Relaxed surfaces of Be3Cu28Ge5 (Cm)

Miller indices refer to the conventional cell with roughly a = 13.3 Å, b = 7.7 Å, c = 8.2 Å, beta = 90.1°. A slab's termination, or an adsorbate's site, needn't be the most stable one. Unless it was free, the lattice is the bulk crystal's, which may come from another functional.

A (001) slab (Be3Cu28Ge5), relaxed in RPBE with the first 18 atoms held:
36
Lattice="7.829 0 0 3.8546 6.8144 0 0 0 20.5445" pbc="T T F"
Cu 3.892 0.743 5.831
Cu 2.563 3.022 5.831
Cu 5.195 3.03 5.83
Cu 7.789 3.025 5.848
Cu 6.468 5.29 5.848
Cu 1.269 0.74 5.868
Cu 6.528 0.73 5.879
Cu 3.849 5.323 5.879
Cu 9.085 5.299 5.863
Ge 3.874 2.259 7.938
Cu 2.545 0.006 7.995
Cu 1.259 2.212 7.995
Cu 6.49 2.23 7.983
Ge 7.773 4.534 8.016
Cu 5.136 4.551 7.983
Cu 10.402 4.552 8.007
Cu 9.083 6.813 8.007
Cu 11.65 6.795 8.138
Be 1.285 0.749 10.018
Be 6.57 0.706 10.035
Be 3.849 5.371 10.035
Cu 3.869 0.758 10.089
Cu 2.565 2.995 10.089
Cu 5.199 3.033 10.072
Cu 7.786 2.977 10.06
Cu 6.425 5.311 10.06
Cu 9.236 5.387 10.116
Cu 7.85 1.473 12.045
Cu 5.147 6.107 12.045
Cu 5.273 1.509 12.122
Cu 3.909 3.847 12.122
Cu 9.1 3.795 12.212
Cu 7.784 6.053 12.212
Ge 2.634 1.536 12.276
Ge 6.527 3.807 12.296
Ge 10.418 6.076 12.305

A (001) slab (Be3Cu28Ge5), relaxed in RPBE with the first 18 atoms held:
36
Lattice="7.829 0 0 3.8546 6.8144 0 0 0 20.5445" pbc="T T F"
Ge 2.628 1.533 5.781
Ge 6.523 3.804 5.752
Cu 9.097 3.793 5.832
Cu 7.78 6.051 5.832
Ge 10.412 6.072 5.752
Cu 5.266 1.508 5.918
Cu 3.906 3.841 5.918
Cu 7.842 1.466 5.974
Cu 5.137 6.104 5.974
Cu 9.215 5.375 7.937
Be 1.233 0.719 8.015
Cu 3.893 0.749 7.961
Be 6.55 0.769 8.013
Cu 7.802 2.937 7.974
Cu 2.569 3.02 7.961
Cu 5.189 3.027 7.981
Be 3.894 5.323 8.013
Cu 6.398 5.344 7.974
Cu 11.653 6.797 9.911
Cu 5.219 0.004 10.036
Cu 2.573 4.541 10.036
Ge 7.776 4.535 10.023
Cu 6.485 2.216 10.06
Cu 9.076 2.221 10.058
Ge 3.864 2.254 10.104
Cu 5.121 4.553 10.06
Cu 6.402 6.807 10.058
Cu 1.263 0.737 12.177
Cu 3.886 0.739 12.216
Cu 6.521 0.725 12.167
Cu 2.556 3.018 12.216
Cu 5.187 3.025 12.209
Cu 7.778 3.022 12.197
Cu 3.842 5.319 12.167
Cu 6.46 5.282 12.197
Cu 9.08 5.296 12.177

A (001) slab with Cl added as an adsorbate (Be3ClCu28Ge5), relaxed in RPBE with the first 18 atoms held:
37
Lattice="7.829 0 0 3.8546 6.8144 0 0 0 20.5445" pbc="T T F"
Ge 2.628 1.533 5.781
Ge 6.523 3.804 5.752
Cu 9.097 3.793 5.832
Cu 7.78 6.051 5.832
Ge 10.412 6.072 5.752
Cu 5.266 1.508 5.918
Cu 3.906 3.841 5.918
Cu 7.842 1.466 5.974
Cu 5.137 6.104 5.974
Cu 9.215 5.375 7.937
Be 1.233 0.719 8.015
Cu 3.893 0.749 7.961
Be 6.55 0.769 8.013
Cu 7.802 2.937 7.974
Cu 2.569 3.02 7.961
Cu 5.189 3.027 7.981
Be 3.894 5.323 8.013
Cu 6.398 5.344 7.974
Cu 11.671 6.807 9.891
Cu 5.228 0.018 10.001
Cu 2.589 4.542 10.001
Ge 7.776 4.535 10.013
Cu 6.498 2.229 10.075
Cu 9.074 2.244 10.074
Ge 3.9 2.275 10.128
Cu 5.14 4.558 10.075
Cu 6.421 6.793 10.074
Cu 1.271 0.741 12.149
Cu 6.52 0.697 12.124
Cu 3.817 5.332 12.124
Cu 9.106 5.311 12.111
Cu 3.899 0.736 12.208
Cu 2.56 3.031 12.208
Cu 5.132 2.993 12.249
Cu 7.85 2.97 12.235
Cu 6.45 5.37 12.235
Cl 6.482 3.781 14.038

A (001) slab with Cl added as an adsorbate (Be3ClCu28Ge5), relaxed in RPBE with the first 18 atoms held:
37
Lattice="7.829 0 0 3.8546 6.8144 0 0 0 20.5445" pbc="T T F"
Ge 2.628 1.533 5.781
Ge 6.523 3.804 5.752
Cu 9.097 3.793 5.832
Cu 7.78 6.051 5.832
Ge 10.412 6.072 5.752
Cu 5.266 1.508 5.918
Cu 3.906 3.841 5.918
Cu 7.842 1.466 5.974
Cu 5.137 6.104 5.974
Cu 9.215 5.375 7.937
Be 1.233 0.719 8.015
Cu 3.893 0.749 7.961
Be 6.55 0.769 8.013
Cu 7.802 2.937 7.974
Cu 2.569 3.02 7.961
Cu 5.189 3.027 7.981
Be 3.894 5.323 8.013
Cu 6.398 5.344 7.974
Ge 7.781 4.538 9.937
Cu 11.65 6.795 9.888
Cu 5.2 0.016 10.049
Cu 2.573 4.518 10.049
Cu 6.465 2.224 10.073
Cu 9.089 2.23 10.069
Ge 3.867 2.255 10.11
Cu 5.119 4.532 10.073
Cu 6.416 6.813 10.069
Cu 1.226 0.715 12.128
Cu 6.53 0.712 12.132
Cu 3.835 5.334 12.132
Cu 9.065 5.287 12.14
Cu 7.765 3.022 12.154
Cu 6.453 5.271 12.154
Cu 3.89 0.672 12.264
Cu 5.208 3.038 12.276
Cu 2.5 3.055 12.264
Cl 3.81 2.222 14.096

A (001) slab with OH added as an adsorbate (Be3Cu28Ge5HO), relaxed in RPBE with the first 18 atoms held:
38
Lattice="7.829 0 0 3.8546 6.8144 0 0 0 20.5445" pbc="T T F"
Ge 2.628 1.533 5.781
Ge 6.523 3.804 5.752
Cu 9.097 3.793 5.832
Cu 7.78 6.051 5.832
Ge 10.412 6.072 5.752
Cu 5.266 1.508 5.918
Cu 3.906 3.841 5.918
Cu 7.842 1.466 5.974
Cu 5.137 6.104 5.974
Cu 9.215 5.375 7.937
Be 1.233 0.719 8.015
Cu 3.893 0.749 7.961
Be 6.55 0.769 8.013
Cu 7.802 2.937 7.974
Cu 2.569 3.02 7.961
Cu 5.189 3.027 7.981
Be 3.894 5.323 8.013
Cu 6.398 5.344 7.974
Cu 11.674 6.809 9.889
Cu 5.231 0.02 9.999
Cu 2.593 4.544 9.999
Ge 7.781 4.538 10.013
Cu 6.503 2.233 10.08
Cu 9.076 2.247 10.079
Ge 3.896 2.273 10.129
Cu 5.145 4.561 10.08
Cu 6.424 6.794 10.079
Cu 6.519 0.69 12.123
Cu 3.811 5.333 12.124
Cu 9.104 5.309 12.109
Cu 1.271 0.741 12.152
Cu 3.903 0.732 12.217
Cu 2.56 3.036 12.217
Cu 5.091 2.969 12.241
Cu 7.891 2.933 12.261
Cu 6.438 5.424 12.261
O 6.477 3.777 13.481
H 6.452 3.763 14.451

A (001) slab with OH added as an adsorbate (Be3Cu28Ge5HO), relaxed in RPBE with the first 18 atoms held:
38
Lattice="7.829 0 0 3.8546 6.8144 0 0 0 20.5445" pbc="T T F"
Ge 2.628 1.533 5.781
Ge 6.523 3.804 5.752
Cu 9.097 3.793 5.832
Cu 7.78 6.051 5.832
Ge 10.412 6.072 5.752
Cu 5.266 1.508 5.918
Cu 3.906 3.841 5.918
Cu 7.842 1.466 5.974
Cu 5.137 6.104 5.974
Cu 9.215 5.375 7.937
Be 1.233 0.719 8.015
Cu 3.893 0.749 7.961
Be 6.55 0.769 8.013
Cu 7.802 2.937 7.974
Cu 2.569 3.02 7.961
Cu 5.189 3.027 7.981
Be 3.894 5.323 8.013
Cu 6.398 5.344 7.974
Cu 11.631 6.791 9.915
Cu 2.527 0.001 10.014
Cu 5.192 0.005 10.046
Cu 6.464 2.218 10.014
Ge 7.785 4.553 10.015
Cu 9.072 2.239 10.058
Ge 3.818 2.279 10.141
Cu 10.377 4.544 10.064
Cu 5.092 4.567 10.058
Cu 6.504 0.786 12.114
Cu 7.723 3.016 12.143
Cu 1.253 0.757 12.15
Cu 3.848 0.755 12.212
Cu 5.198 3.013 12.177
Cu 6.43 5.299 12.17
Cu 3.904 5.362 12.199
Cu 8.965 5.357 12.213
Cu 2.531 2.944 12.323
O 10.35 4.63 13.538
H 10.31 4.7 14.505

A (001) slab with OH added as an adsorbate (Be3Cu28Ge5HO), relaxed in RPBE with the first 18 atoms held:
38
Lattice="7.829 0 0 3.8546 6.8144 0 0 0 20.5445" pbc="T T F"
Ge 2.628 1.533 5.781
Ge 6.523 3.804 5.752
Cu 9.097 3.793 5.832
Cu 7.78 6.051 5.832
Ge 10.412 6.072 5.752
Cu 5.266 1.508 5.918
Cu 3.906 3.841 5.918
Cu 7.842 1.466 5.974
Cu 5.137 6.104 5.974
Cu 9.215 5.375 7.937
Be 1.233 0.719 8.015
Cu 3.893 0.749 7.961
Be 6.55 0.769 8.013
Cu 7.802 2.937 7.974
Cu 2.569 3.02 7.961
Cu 5.189 3.027 7.981
Be 3.894 5.323 8.013
Cu 6.398 5.344 7.974
Ge 7.786 4.541 9.938
Cu 11.655 6.797 9.889
Cu 5.203 0.018 10.049
Cu 2.577 4.52 10.049
Cu 2.565 0.001 10.069
Cu 1.264 2.232 10.069
Cu 6.469 2.227 10.074
Ge 3.872 2.258 10.117
Cu 5.123 4.534 10.074
Cu 1.226 0.715 12.129
Cu 6.541 0.712 12.137
Cu 3.84 5.342 12.137
Cu 9.069 5.29 12.144
Cu 7.771 3.025 12.16
Cu 6.459 5.274 12.16
Cu 3.901 0.628 12.287
Cu 2.467 3.086 12.287
Cu 5.252 3.063 12.305
O 3.818 2.227 13.571
H 3.796 2.214 14.54
